Relaxed point defects in Pb2ZrTiO6 (I4mm)

Each is one defect in a periodic cell, named by the atoms that it adds and removes. Nearby atoms may have rearranged, and its site needn't be the most stable one. Unless it was free, the lattice is the bulk crystal's, which may come from another functional.

Ti in place of one Zr atom (O36Pb12Ti7Zr5, charge +1, atomic moments summing to 0.9 μB), loosely relaxed in r2SCAN:
60
Lattice="8.5179 2.8393 -4.2139 -2.8393 8.5179 -4.2139 2.8393 8.5179 4.2139" pbc="T T T"
Ti 5.571 11.472 -7.071
O 4.209 9.972 -6.945
O 6.477 10.552 -5.567
O 2.833 8.521 -4.738
O 5.59 5.601 -4.632
Pb 5.696 8.485 -4.299
Pb 0.093 8.582 -4.255
Pb 5.586 14.346 -4.265
Pb 8.409 16.969 -4.275
Pb 2.956 5.784 -4.211
Pb 2.702 11.431 -4.234
O 4.351 10.023 -2.757
O 7.008 12.677 -2.788
O 7.071 7.061 -2.699
O -1.465 9.987 -2.739
O 1.39 9.997 -2.659
O 7.02 10.021 -2.743
O 4.304 12.724 -2.661
O 1.377 12.761 -2.657
O 4.289 15.661 -2.656
O 7.031 15.652 -2.677
O 1.356 4.306 -2.633
O 4.286 4.287 -2.635
O 7.078 4.273 -2.642
O 4.273 7.037 -2.634
O -1.466 7.134 -2.597
O 1.369 7.103 -2.63
Ti 0.058 5.624 -2.405
Zr 2.88 8.556 -2.351
Zr 8.486 8.567 -2.384
Ti -0.093 11.333 -2.383
Zr 8.463 14.164 -2.382
Ti 5.705 17.116 -2.359
Zr 2.822 2.834 -2.343
Ti 5.7 5.655 -2.343
Zr 2.839 14.199 -2.259
Ti 5.657 11.379 -2.237
O -0.047 5.686 -0.564
O 5.712 5.68 -0.509
O -0.019 11.378 -0.547
O 5.714 11.365 -0.46
O 2.894 2.844 -0.38
O 8.515 8.468 -0.422
O 2.892 8.592 -0.382
O 2.707 14.334 -0.299
Pb -0.011 2.972 -0.06
Pb 0.013 8.502 -0.112
Pb 2.882 5.666 -0.014
Pb 5.68 8.452 0.001
Pb 2.709 11.299 -0.015
Pb 8.427 11.389 -0.025
O 1.439 4.257 1.505
O 4.233 7.144 1.525
O 1.47 7.151 1.519
O 1.472 9.924 1.543
O 4.201 9.906 1.572
O 7.114 9.897 1.555
O 1.423 12.809 1.566
Ti 2.842 8.52 1.775
O 2.835 8.491 3.671

Ti in place of one Zr atom (O36Pb12Ti7Zr5, charge +3, atomic moments summing to 0.9 μB), loosely relaxed in r2SCAN:
60
Lattice="8.5179 2.8393 -4.2139 -2.8393 8.5179 -4.2139 2.8393 8.5179 4.2139" pbc="T T T"
Ti 5.559 11.548 -7.096
O 4.251 9.984 -6.912
O 6.51 10.492 -5.6
O 2.847 8.501 -4.746
O 5.566 5.65 -4.622
Pb 2.976 5.772 -4.265
Pb 0.139 8.646 -4.335
Pb 5.595 14.309 -4.251
Pb 8.422 16.933 -4.311
Pb 5.691 8.464 -4.221
Pb 2.738 11.442 -4.235
O 4.339 10.014 -2.75
O 7.01 10.012 -2.753
O 7.005 12.689 -2.77
O 7.038 7.047 -2.696
O -1.481 9.914 -2.696
O 1.363 9.995 -2.672
O 1.358 12.748 -2.658
O 4.297 12.718 -2.668
O 4.296 15.657 -2.655
O 7.028 15.662 -2.697
O 1.362 4.29 -2.62
O 4.317 4.286 -2.624
O 7.089 4.258 -2.629
O 4.266 7.041 -2.628
O -1.488 7.135 -2.586
O 1.324 7.114 -2.607
Ti 0.098 5.617 -2.412
Zr 8.485 8.569 -2.382
Ti -0.069 11.35 -2.392
Zr 8.473 14.184 -2.369
Ti 5.732 17.11 -2.367
Zr 2.836 2.835 -2.343
Ti 5.653 5.683 -2.341
Zr 2.843 8.566 -2.344
Zr 2.838 14.203 -2.254
Ti 5.656 11.375 -2.228
O -0.061 5.653 -0.563
O -0.018 11.366 -0.565
O 5.695 5.684 -0.528
O 5.719 11.364 -0.453
O 2.838 2.795 -0.379
O 8.509 8.531 -0.419
O 2.843 8.583 -0.378
O 2.707 14.311 -0.297
Pb 0.004 3.059 -0.139
Pb 8.422 11.335 -0.054
Pb 2.881 5.697 -0.023
Pb 0.076 8.521 -0.049
Pb 5.713 8.45 0.004
Pb 2.739 11.323 -0.021
O 1.419 4.216 1.522
O 4.212 7.138 1.533
O 1.46 7.158 1.522
O 1.461 9.916 1.542
O 4.21 9.893 1.575
O 7.138 9.888 1.579
O 1.411 12.832 1.555
Ti 2.858 8.534 1.779
O 2.813 8.513 3.69

Ti in place of one Zr atom (O78Pb26Ti14Zr12), relaxed in r2SCAN:
130
Lattice="11.3572 5.6786 0 8.5179 -8.5179 -4.2139 -2.8393 -2.8393 -12.6417" pbc="T T T"
O 7.064 -9.961 -15.316
O 7.127 -7.154 -15.341
O 9.884 -7.151 -15.344
O 12.83 -7.122 -15.343
O 15.635 -4.281 -15.306
O 12.831 -4.221 -15.338
Ti 8.491 -8.53 -15.04
Zr 11.352 -5.675 -15.028
Ti 14.202 -2.847 -15.033
O 8.495 -8.527 -13.222
O 2.854 -2.83 -13.212
O 8.514 -2.849 -13.218
O 14.197 -2.839 -13.216
O 5.672 -5.678 -13.082
O 11.354 -5.67 -13.086
O 5.704 0.04 -13.058
O 11.329 0.038 -13.065
Pb 5.663 -8.481 -12.715
Pb 2.816 -5.652 -12.684
Pb 8.508 -5.655 -12.696
Pb 14.168 -5.664 -12.717
Pb -0.122 -2.825 -12.661
Pb 5.666 -2.821 -12.687
Pb 11.335 -2.816 -12.688
Pb 8.502 0.123 -12.66
O 7.042 -9.981 -11.166
O 15.656 -4.295 -11.162
O 4.289 -7.048 -11.137
O 7.048 -7.047 -11.138
O 9.967 -7.047 -11.144
O 12.729 -7.049 -11.14
O 1.355 -4.282 -11.126
O 4.286 -4.289 -11.141
O 7.046 -4.283 -11.14
O 9.973 -4.281 -11.14
O 12.729 -4.289 -11.145
O 1.352 -1.378 -11.129
O 4.295 -1.352 -11.128
O 12.718 -1.359 -11.127
O 7.052 -1.349 -11.128
O 9.964 -1.346 -11.13
O 7.121 1.453 -11.102
O 9.905 1.456 -11.109
Zr 8.504 -8.514 -10.816
Ti 5.669 -5.668 -10.828
Ti 11.349 -5.669 -10.833
Zr 2.823 -2.825 -10.808
Zr 8.507 -2.814 -10.812
Zr 14.186 -2.83 -10.807
Ti 5.684 0.028 -10.824
Ti 11.333 0.029 -10.825
Ti 8.505 2.849 -10.743
O 5.667 -5.665 -9.007
O 11.353 -5.667 -9.011
O 5.685 0.026 -9.007
O 11.332 0.032 -9.008
O 8.521 2.838 -8.992
O 8.507 -8.523 -8.877
O 2.843 -2.834 -8.866
O 8.514 -2.833 -8.87
O 14.193 -2.844 -8.866
Pb 2.832 -5.664 -8.471
Pb 8.507 -5.652 -8.486
Pb 14.176 -5.667 -8.465
Pb -0.03 -2.831 -8.507
Pb 5.669 -2.833 -8.473
Pb 11.34 -2.836 -8.475
Pb 17.01 -2.82 -8.475
Pb 2.832 0.006 -8.476
Pb 8.507 0.017 -8.505
O 7.146 1.478 -6.951
O 7.129 -7.128 -6.944
O 9.892 -7.133 -6.947
O 4.217 -4.21 -6.909
O 7.131 -4.209 -6.921
O 9.892 -4.209 -6.923
O 12.804 -4.215 -6.911
O 15.564 -4.214 -6.914
O 9.894 -1.453 -6.927
O 15.566 -1.45 -6.92
O 1.457 -1.448 -6.926
O 4.218 -1.448 -6.922
O 7.135 -1.448 -6.926
O 12.807 -1.45 -6.929
O 9.881 1.481 -6.946
O 12.813 1.468 -6.924
Ti 8.508 -8.509 -6.648
Zr 5.675 -5.672 -6.577
Zr 11.341 -5.677 -6.58
Ti 2.828 -2.83 -6.615
Ti 8.511 -2.827 -6.609
Ti 14.186 -2.831 -6.603
Zr 5.68 0.015 -6.592
Zr 11.343 0.015 -6.594
Ti 8.505 2.854 -6.585
O 8.509 -8.507 -4.83
O 2.837 -2.832 -4.791
O 8.512 -2.811 -4.79
O 14.165 -2.831 -4.786
O 8.503 2.852 -4.786
O 5.689 0.016 -4.651
O 11.347 0.009 -4.653
O 5.709 -5.71 -4.633
O 11.316 -5.709 -4.635
Pb 14.184 -5.669 -4.251
Pb 5.674 -2.831 -4.257
Pb 11.341 -2.832 -4.261
Pb 2.839 0.006 -4.271
Pb 8.508 -0.002 -4.255
Pb 14.186 0.004 -4.256
Pb 11.36 2.841 -4.262
Pb 8.503 -5.774 -4.23
Pb 17.13 -2.821 -4.228
O 4.306 -4.301 -2.694
O 7.063 -4.32 -2.698
O 1.377 -1.377 -2.723
O 4.302 -1.377 -2.711
O 7.05 -1.38 -2.706
O 9.979 -1.383 -2.706
O 12.734 -1.37 -2.713
O 4.295 1.389 -2.705
O 7.059 1.384 -2.691
O 9.97 1.385 -2.704
O 12.74 1.381 -2.71
O 9.97 4.303 -2.724
Zr 2.836 -2.83 -2.368
Zr 8.511 -2.845 -2.383
Ti 5.67 0.009 -2.386
Ti 11.349 0.011 -2.392
Zr 8.512 2.852 -2.359

Ti in place of one Zr atom (O78Pb26Ti14Zr12, charge -2, atomic moments summing to 1.7 μB), loosely relaxed in r2SCAN:
130
Lattice="11.3572 5.6786 0 8.5179 -8.5179 -4.2139 -2.8393 -2.8393 -12.6417" pbc="T T T"
O 7.083 -9.957 -15.298
O 9.891 -7.155 -15.325
O 7.132 -7.147 -15.324
O 12.824 -7.134 -15.324
O 15.631 -4.277 -15.289
O 12.819 -4.228 -15.322
Ti 8.49 -8.548 -15.024
Zr 11.357 -5.687 -15.008
Ti 14.22 -2.864 -15.02
O 8.505 -8.539 -13.194
O 8.525 -2.86 -13.195
O 14.214 -2.852 -13.191
O 2.867 -2.839 -13.19
O 5.681 -5.684 -13.058
O 11.355 -5.682 -13.059
O 5.711 0.028 -13.042
O 11.335 0.027 -13.046
Pb 5.668 -8.523 -12.693
Pb 2.826 -5.674 -12.656
Pb 8.511 -5.677 -12.674
Pb 14.2 -5.677 -12.698
Pb 5.679 -2.826 -12.661
Pb 11.347 -2.835 -12.66
Pb -0.104 -2.836 -12.633
Pb 8.517 0.108 -12.627
O 15.661 -4.304 -11.151
O 7.048 -9.985 -11.142
O 4.3 -7.06 -11.118
O 7.06 -7.06 -11.12
O 9.973 -7.063 -11.124
O 12.74 -7.058 -11.124
O 1.38 -4.29 -11.117
O 4.3 -4.3 -11.123
O 7.06 -4.298 -11.122
O 9.981 -4.295 -11.125
O 12.738 -4.297 -11.131
O 1.374 -1.391 -11.109
O 4.309 -1.369 -11.114
O 7.066 -1.375 -11.112
O 9.977 -1.375 -11.11
O 12.736 -1.371 -11.113
O 7.117 1.433 -11.084
O 9.927 1.438 -11.089
Zr 8.513 -8.525 -10.802
Ti 5.68 -5.68 -10.813
Ti 11.359 -5.684 -10.817
Zr 2.838 -2.832 -10.791
Zr 8.518 -2.829 -10.797
Zr 14.192 -2.838 -10.796
Ti 5.706 0.024 -10.808
Ti 11.334 0.025 -10.809
Ti 8.517 2.839 -10.727
O 5.68 -5.676 -8.985
O 11.363 -5.674 -8.989
O 5.697 0.012 -8.981
O 11.346 0.034 -8.982
O 8.531 2.834 -8.954
O 8.525 -8.534 -8.858
O 8.521 -2.851 -8.849
O 14.205 -2.857 -8.849
O 2.852 -2.844 -8.842
Pb 8.511 -5.659 -8.46
Pb -0.027 -2.847 -8.483
Pb 2.838 -0.005 -8.453
Pb 8.517 0.01 -8.482
Pb 14.191 -5.671 -8.441
Pb 11.347 -2.866 -8.447
Pb 5.676 -2.836 -8.449
Pb 17.022 -2.833 -8.446
Pb 14.185 -0.002 -8.447
O 7.138 -7.135 -6.923
O 9.907 -7.145 -6.924
O 4.227 -4.226 -6.893
O 7.138 -4.222 -6.905
O 9.904 -4.223 -6.906
O 12.811 -4.23 -6.898
O 15.577 -4.226 -6.897
O 1.46 -1.458 -6.908
O 4.227 -1.455 -6.907
O 7.142 -1.453 -6.911
O 9.902 -1.459 -6.916
O 12.815 -1.456 -6.913
O 15.58 -1.461 -6.907
O 7.148 1.471 -6.938
O 9.889 1.469 -6.921
O 12.817 1.457 -6.907
Ti 8.513 -8.517 -6.628
Zr 5.683 -5.681 -6.564
Zr 11.352 -5.689 -6.562
Ti 2.838 -2.842 -6.599
Ti 8.52 -2.834 -6.591
Ti 14.194 -2.841 -6.583
Zr 5.685 0.004 -6.58
Zr 11.353 -0.001 -6.581
Ti 8.518 2.84 -6.565
O 8.514 -8.521 -4.797
O 2.838 -2.84 -4.766
O 8.522 -2.818 -4.764
O 14.174 -2.842 -4.758
O 8.501 2.841 -4.761
O 5.717 -5.718 -4.617
O 11.33 -5.712 -4.615
O 5.693 0.003 -4.634
O 11.356 -0.001 -4.634
Pb 8.507 -5.779 -4.2
Pb 14.192 -5.678 -4.221
Pb 11.351 -2.852 -4.232
Pb 5.684 -2.842 -4.232
Pb 17.129 -2.833 -4.193
Pb 2.84 -0.002 -4.241
Pb 8.517 -0.012 -4.232
Pb 14.2 -0.008 -4.224
Pb 11.396 2.838 -4.233
O 4.307 -4.304 -2.684
O 7.069 -4.311 -2.686
O 1.384 -1.396 -2.706
O 4.307 -1.389 -2.693
O 7.06 -1.385 -2.692
O 9.979 -1.385 -2.691
O 12.735 -1.383 -2.693
O 4.303 1.381 -2.69
O 7.069 1.379 -2.677
O 9.979 1.379 -2.686
O 12.747 1.373 -2.694
O 9.974 4.294 -2.703
Zr 8.518 -2.853 -2.363
Ti 5.681 0.002 -2.371
Ti 11.355 -0.001 -2.375
Zr 2.849 -2.843 -2.349
Zr 8.523 2.841 -2.348

Ti in place of one Zr atom (O36Pb12Ti7Zr5, charge +2), loosely relaxed in HSE06:
60
Lattice="8.5179 2.8393 -4.2139 -2.8393 8.5179 -4.2139 2.8393 8.5179 4.2139" pbc="T T T"
Ti 5.552 11.481 -7.073
O 4.233 9.982 -6.971
O 6.465 10.571 -5.603
O 2.853 8.526 -4.774
O 5.596 5.61 -4.643
Pb 5.698 8.521 -4.29
Pb 8.403 16.967 -4.272
Pb 2.936 5.776 -4.208
Pb 0.086 8.584 -4.249
Pb 2.694 11.436 -4.211
Pb 5.583 14.347 -4.24
O -1.473 9.967 -2.765
O 4.341 10.021 -2.751
O 7.01 12.683 -2.774
O 7.073 7.021 -2.699
O 1.37 9.994 -2.66
O 7.016 10.007 -2.728
O 4.297 12.733 -2.659
O 1.369 12.759 -2.654
O 4.294 15.662 -2.653
O 7.041 15.67 -2.681
O 7.115 4.23 -2.645
O 1.381 4.31 -2.624
O 4.333 4.273 -2.641
O 4.277 7.029 -2.626
O 1.376 7.104 -2.643
O -1.475 7.154 -2.601
Ti 0.075 5.611 -2.398
Zr 8.482 8.561 -2.379
Ti -0.09 11.336 -2.383
Zr 8.469 14.169 -2.369
Ti 5.7 17.103 -2.358
Zr 2.834 2.831 -2.337
Ti 5.66 5.698 -2.348
Zr 2.862 8.565 -2.334
Ti 5.646 11.384 -2.228
Zr 2.833 14.201 -2.247
O -0.044 5.682 -0.584
O 5.708 5.682 -0.557
O -0.036 11.365 -0.583
O 5.71 11.367 -0.469
O 2.896 2.838 -0.393
O 8.521 8.474 -0.439
O 2.884 8.592 -0.388
O 2.73 14.319 -0.309
Pb -0.002 2.985 -0.071
Pb -0.001 8.5 -0.083
Pb 2.867 5.679 0.016
Pb 5.661 8.47 0.03
Pb 2.73 11.299 0.007
Pb 8.401 11.375 -0.04
O 1.438 4.238 1.5
O 1.475 7.143 1.538
O 4.231 7.147 1.533
O 1.479 9.919 1.543
O 4.217 9.894 1.586
O 7.136 9.894 1.552
O 1.433 12.804 1.553
Ti 2.834 8.523 1.796
O 2.828 8.502 3.682

Ti in place of one Zr atom (O36Pb12Ti7Zr5, charge +1, atomic moments summing to 0.9 μB), relaxed in HSE06:
60
Lattice="8.5179 2.8393 -4.2139 -2.8393 8.5179 -4.2139 2.8393 8.5179 4.2139" pbc="T T T"
O 4.308 9.961 -6.872
Ti 5.662 11.319 -6.496
O 2.852 8.533 -4.794
O 5.72 11.31 -4.765
O 6.027 5.615 -4.684
Pb 5.664 8.558 -4.273
Pb 2.822 11.371 -4.256
Pb 5.702 14.249 -4.252
Pb -0.169 8.603 -4.238
Pb 8.451 17.159 -4.222
Pb 8.364 5.559 -4.009
O 4.303 12.729 -2.75
O 1.382 4.298 -2.695
O 4.333 4.29 -2.712
O 1.4 7.016 -2.676
O 4.34 7.044 -2.747
O -1.434 7.135 -2.689
O -1.514 9.921 -2.725
O 1.31 9.934 -2.653
O 4.292 9.99 -2.744
O 7.028 9.96 -2.705
O 1.367 12.708 -2.65
O 7.076 12.728 -2.701
O 4.337 15.653 -2.706
O 7.113 4.21 -2.6
O 7.106 6.984 -2.616
O 7.1 15.674 -2.645
Ti -0.037 5.698 -2.383
Zr 2.821 8.524 -2.426
Zr 8.509 8.534 -2.366
Ti 0 11.388 -2.399
Ti 5.673 11.371 -2.356
Zr 2.831 14.213 -2.392
Zr 8.554 14.209 -2.44
Ti 5.656 17.042 -2.374
Zr 2.847 2.844 -2.348
Ti 5.625 5.677 -2.335
O -0.06 5.672 -0.599
O 5.614 5.667 -0.553
O -0.078 11.342 -0.596
O 5.635 11.362 -0.586
O 2.937 8.416 -0.49
O 2.929 14.183 -0.456
O 2.847 2.749 -0.42
O 8.642 8.539 -0.432
Pb 2.797 5.802 -0.07
Pb -0.05 8.55 -0.082
Pb 2.87 11.462 -0.074
Pb 5.595 8.554 -0.045
Pb 8.614 11.362 0.013
Pb 5.52 14.203 -0.038
O 1.471 9.898 1.371
O 1.472 12.834 1.434
O 1.392 4.159 1.463
O 1.464 7.122 1.458
O 4.223 7.142 1.523
O 4.251 9.89 1.469
O 7.175 9.911 1.515
Ti 2.822 8.565 1.76
O 2.788 8.599 3.553

Ti in place of one Zr atom (O36Pb12Ti7Zr5), relaxed in HSE06:
60
Lattice="8.5179 2.8393 -4.2139 -2.8393 8.5179 -4.2139 2.8393 8.5179 4.2139" pbc="T T T"
O 4.301 9.956 -6.892
Ti 5.676 11.355 -6.518
O 2.883 8.53 -4.799
O 5.722 11.306 -4.787
O 5.739 5.6 -4.648
Pb 5.665 8.552 -4.261
Pb 2.795 11.38 -4.255
Pb 8.448 11.378 -4.284
Pb 5.685 14.266 -4.257
Pb 8.494 5.587 -4.201
Pb -0.134 8.574 -4.215
Pb 8.473 17.154 -4.218
O 7.126 4.218 -2.653
O 1.375 4.302 -2.67
O 4.321 4.279 -2.672
O 1.383 7.045 -2.703
O 4.307 7.037 -2.711
O 7.073 7.028 -2.679
O -1.437 7.12 -2.696
O -1.453 9.898 -2.674
O 1.35 9.955 -2.674
O 4.308 9.981 -2.728
O 7.04 9.981 -2.704
O 1.387 12.706 -2.689
O 4.301 12.721 -2.744
O 7.049 12.73 -2.727
O 4.324 15.651 -2.688
O 7.072 15.67 -2.675
Zr 2.846 2.835 -2.356
Ti -0.024 5.706 -2.377
Ti 5.676 5.679 -2.383
Zr 2.826 8.527 -2.398
Zr 8.512 8.518 -2.374
Ti -0.018 11.368 -2.383
Zr 2.843 14.194 -2.375
Zr 8.516 14.201 -2.367
Ti 5.675 17.055 -2.376
Ti 5.668 11.372 -2.348
O -0.029 5.733 -0.592
O 5.678 5.675 -0.586
O -0.035 11.338 -0.592
O 5.639 11.38 -0.575
O 2.904 8.445 -0.465
O 2.835 2.754 -0.426
O 8.591 8.511 -0.436
O 2.867 14.147 -0.442
Pb 2.82 5.757 -0.043
Pb 5.62 8.526 -0.025
Pb 8.626 11.39 0.018
Pb 2.823 11.467 -0.03
Pb 5.637 14.215 -0.006
O 1.443 4.193 1.508
O 1.469 7.12 1.484
O 4.228 7.121 1.504
O 1.462 9.902 1.468
O 4.245 9.88 1.489
O 7.167 9.903 1.521
O 1.459 12.825 1.521
Ti 2.818 8.542 1.777
O 2.825 8.527 3.57

Ti in place of one Zr atom (O36Pb12Ti7Zr5, charge -1, atomic moments summing to 0.9 μB), loosely relaxed in HSE06:
60
Lattice="8.5179 2.8393 -4.2139 -2.8393 8.5179 -4.2139 2.8393 8.5179 4.2139" pbc="T T T"
O 4.236 9.905 -6.906
Ti 5.678 11.354 -6.474
O 2.877 8.536 -4.795
O 5.725 11.315 -4.679
O 5.728 5.621 -4.646
Pb 5.657 8.582 -4.251
Pb 8.413 11.382 -4.277
Pb 8.487 5.582 -4.178
Pb -0.131 8.581 -4.194
Pb 2.82 11.374 -4.248
Pb 5.68 14.237 -4.248
Pb 8.464 17.156 -4.195
O 1.377 4.291 -2.691
O 4.297 4.293 -2.674
O 7.068 4.28 -2.674
O 1.405 7.033 -2.696
O -1.383 7.065 -2.701
O 4.31 7.052 -2.727
O 7.073 7.052 -2.679
O -1.392 9.961 -2.687
O 1.38 9.967 -2.676
O 4.315 9.971 -2.713
O 7.055 9.982 -2.69
O 1.394 12.718 -2.705
O 4.3 12.724 -2.724
O 7.056 12.731 -2.712
O 4.313 15.644 -2.7
O 7.061 15.646 -2.671
Zr 2.839 2.838 -2.365
Ti -0.034 5.714 -2.374
Ti 5.693 5.672 -2.386
Zr 2.833 8.518 -2.379
Zr 8.517 8.518 -2.37
Ti -0.023 11.352 -2.385
Ti 5.672 11.367 -2.362
Zr 2.839 14.196 -2.372
Zr 8.517 14.201 -2.359
Ti 5.685 17.06 -2.379
O -0.018 5.726 -0.581
O 5.687 5.674 -0.583
O -0.025 11.333 -0.587
O 5.65 11.366 -0.582
O 2.897 8.457 -0.451
O 2.852 2.777 -0.433
O 8.576 8.496 -0.437
O 2.866 14.144 -0.441
Pb 2.824 5.727 -0.03
Pb 5.636 8.518 -0.018
Pb 8.627 11.387 0.038
Pb 2.824 11.459 -0.021
Pb 5.642 14.208 0.003
O 1.466 4.225 1.504
O 1.476 7.121 1.494
O 4.228 7.129 1.512
O 1.456 9.894 1.481
O 4.233 9.882 1.497
O 7.136 9.889 1.513
O 1.47 12.801 1.524
Ti 2.814 8.538 1.784
O 2.832 8.52 3.586

Ti in place of one Zr atom (O36Pb12Ti7Zr5, charge -2, atomic moments summing to 1.8 μB), relaxed in HSE06:
60
Lattice="8.5179 2.8393 -4.2139 -2.8393 8.5179 -4.2139 2.8393 8.5179 4.2139" pbc="T T T"
O 4.271 9.947 -6.893
Ti 5.681 11.364 -6.519
O 2.877 8.574 -4.811
O 5.704 11.365 -4.783
O 5.743 5.623 -4.641
Pb 8.482 5.608 -4.188
Pb -0.095 8.502 -4.19
Pb 5.706 8.472 -4.225
Pb 2.804 11.398 -4.246
Pb 5.632 14.233 -4.24
Pb 8.521 17.138 -4.186
Pb 2.823 5.692 -4.147
O 1.4 4.247 -2.73
O 4.279 4.225 -2.715
O 7.18 4.183 -2.707
O 1.411 7.13 -2.746
O 4.29 7.108 -2.744
O 7.125 7.085 -2.711
O -1.493 7.183 -2.718
O -1.423 9.934 -2.679
O 1.378 10.007 -2.696
O 4.321 10.012 -2.75
O 7.061 10.002 -2.702
O 1.382 12.726 -2.676
O 4.306 12.733 -2.694
O 7.034 12.721 -2.725
O 7.038 15.648 -2.666
O 4.307 15.655 -2.677
Zr 2.84 2.818 -2.358
Ti -0.028 5.704 -2.365
Ti 5.704 5.652 -2.362
Zr 2.848 8.545 -2.385
Zr 8.533 8.521 -2.384
Ti -0.026 11.335 -2.376
Zr 2.831 14.195 -2.372
Zr 8.493 14.182 -2.371
Ti 5.7 17.063 -2.376
Ti 5.678 11.356 -2.343
O -0.039 11.311 -0.59
O 5.665 11.318 -0.58
O 5.72 5.655 -0.482
O 0.009 5.753 -0.497
O 2.864 8.495 -0.454
O 2.842 2.824 -0.421
O 8.551 8.514 -0.431
O 2.803 14.207 -0.419
Pb -0.029 8.473 -0.068
Pb 2.819 5.67 -0.03
Pb 5.687 8.477 -0.015
Pb 2.814 11.441 0.015
Pb 8.612 11.38 0.035
O 1.487 4.224 1.52
O 1.486 7.132 1.486
O 4.228 7.127 1.503
O 1.444 9.886 1.488
O 4.231 9.87 1.483
O 7.144 9.866 1.508
O 1.389 12.772 1.485
Ti 2.831 8.533 1.778
O 2.839 8.517 3.562

Ti in place of one Zr atom (O36Pb12Ti7Zr5, charge +4), loosely relaxed in HSE06:
60
Lattice="8.5179 2.8393 -4.2139 -2.8393 8.5179 -4.2139 2.8393 8.5179 4.2139" pbc="T T T"
O 4.174 10 -7.019
Ti 5.581 11.512 -7.043
O 6.282 10.254 -5.512
O 5.611 6.403 -4.787
O 3.025 8.407 -4.803
Pb 2.962 5.89 -4.254
Pb 0.011 8.712 -4.294
Pb 5.61 14.362 -4.269
Pb 2.75 11.38 -4.219
Pb 5.781 8.44 -4.018
O 4.458 9.879 -2.944
O 7.03 15.684 -2.877
O 7.009 9.975 -2.809
O 4.34 4.337 -2.717
O 7.11 4.293 -2.675
O 1.431 10.011 -2.691
O 7.011 12.698 -2.683
O 4.319 15.61 -2.66
O 1.33 4.281 -2.57
O 1.37 7.076 -2.563
O 4.303 7.062 -2.564
O 6.994 7.101 -2.604
O -1.428 9.822 -2.64
O 4.246 12.611 -2.64
O 1.332 12.753 -2.621
O -1.6 7.046 -2.527
Zr 8.5 14.259 -2.505
Ti 0.058 5.598 -2.448
Zr 8.54 8.559 -2.375
Ti -0.035 11.365 -2.368
Ti 5.754 17.09 -2.383
Zr 2.853 2.863 -2.349
Zr 2.821 8.521 -2.299
Ti 5.657 5.65 -2.25
Ti 5.672 11.405 -2.233
Zr 2.847 14.203 -2.238
O -0.306 5.541 -0.595
O -0.019 11.29 -0.569
O 5.662 5.61 -0.492
O 5.67 11.278 -0.484
O 2.838 2.779 -0.389
O 2.861 8.627 -0.358
O 8.427 8.584 -0.449
O 2.77 14.355 -0.297
Pb -0.002 3.054 -0.146
Pb -0.052 8.497 -0.102
Pb -0.036 14.232 -0.118
Pb 2.939 5.72 0.039
Pb 5.724 8.492 0.049
Pb 8.453 11.21 -0.047
Pb 2.797 11.297 -0.029
O 1.451 12.799 1.354
O 1.393 4.167 1.547
O 1.456 7.164 1.522
O 4.208 7.122 1.554
O 1.473 9.947 1.626
O 4.229 9.891 1.625
O 7.137 9.891 1.61
Ti 2.841 8.573 1.789
O 2.868 8.5 3.724

Ti in place of one Zr atom (O36Pb12Ti7Zr5, charge +3, atomic moments summing to 0.9 μB), loosely relaxed in HSE06:
60
Lattice="8.5179 2.8393 -4.2139 -2.8393 8.5179 -4.2139 2.8393 8.5179 4.2139" pbc="T T T"
Ti 5.542 11.575 -7.135
O 4.254 9.987 -6.926
O 6.529 10.488 -5.668
O 2.83 8.521 -4.769
O 5.56 5.673 -4.635
Pb 0.176 8.66 -4.329
Pb 8.368 16.907 -4.318
Pb 2.974 5.765 -4.243
Pb 5.672 8.43 -4.189
Pb 2.738 11.437 -4.187
Pb 5.593 14.316 -4.214
O 7.078 4.262 -2.665
O 7.042 7.051 -2.692
O -1.497 9.92 -2.718
O 1.353 9.983 -2.664
O 4.319 10.021 -2.723
O 7.007 10.014 -2.718
O 1.357 12.745 -2.653
O 4.292 12.72 -2.675
O 7 12.701 -2.741
O 4.285 15.66 -2.66
O 7.032 15.673 -2.697
O 1.374 4.272 -2.625
O 4.31 4.288 -2.636
O 4.271 7.049 -2.633
O -1.477 7.138 -2.562
O 1.34 7.104 -2.623
Ti 0.127 5.59 -2.409
Zr 8.479 8.568 -2.383
Ti -0.078 11.351 -2.384
Zr 8.476 14.189 -2.359
Ti 5.737 17.125 -2.359
Zr 2.847 2.826 -2.345
Ti 5.648 5.683 -2.34
Zr 2.843 8.558 -2.32
Ti 5.653 11.374 -2.218
Zr 2.839 14.2 -2.241
O -0.027 5.625 -0.581
O 5.687 5.681 -0.557
O -0.04 11.383 -0.586
O 5.712 11.364 -0.462
O 2.847 2.781 -0.391
O 8.534 8.522 -0.433
O 2.837 8.571 -0.372
O 2.75 14.28 -0.306
Pb 0.015 3.08 -0.127
Pb 8.405 11.337 -0.057
Pb 2.876 5.69 0.004
Pb 5.726 8.441 0.018
Pb 0.099 8.539 -0.001
Pb 2.736 11.332 -0.008
O 1.426 4.223 1.519
O 4.206 7.134 1.546
O 1.451 7.159 1.524
O 1.452 9.919 1.521
O 1.416 12.831 1.549
O 4.21 9.887 1.569
O 7.14 9.887 1.557
Ti 2.869 8.535 1.764
O 2.788 8.541 3.665
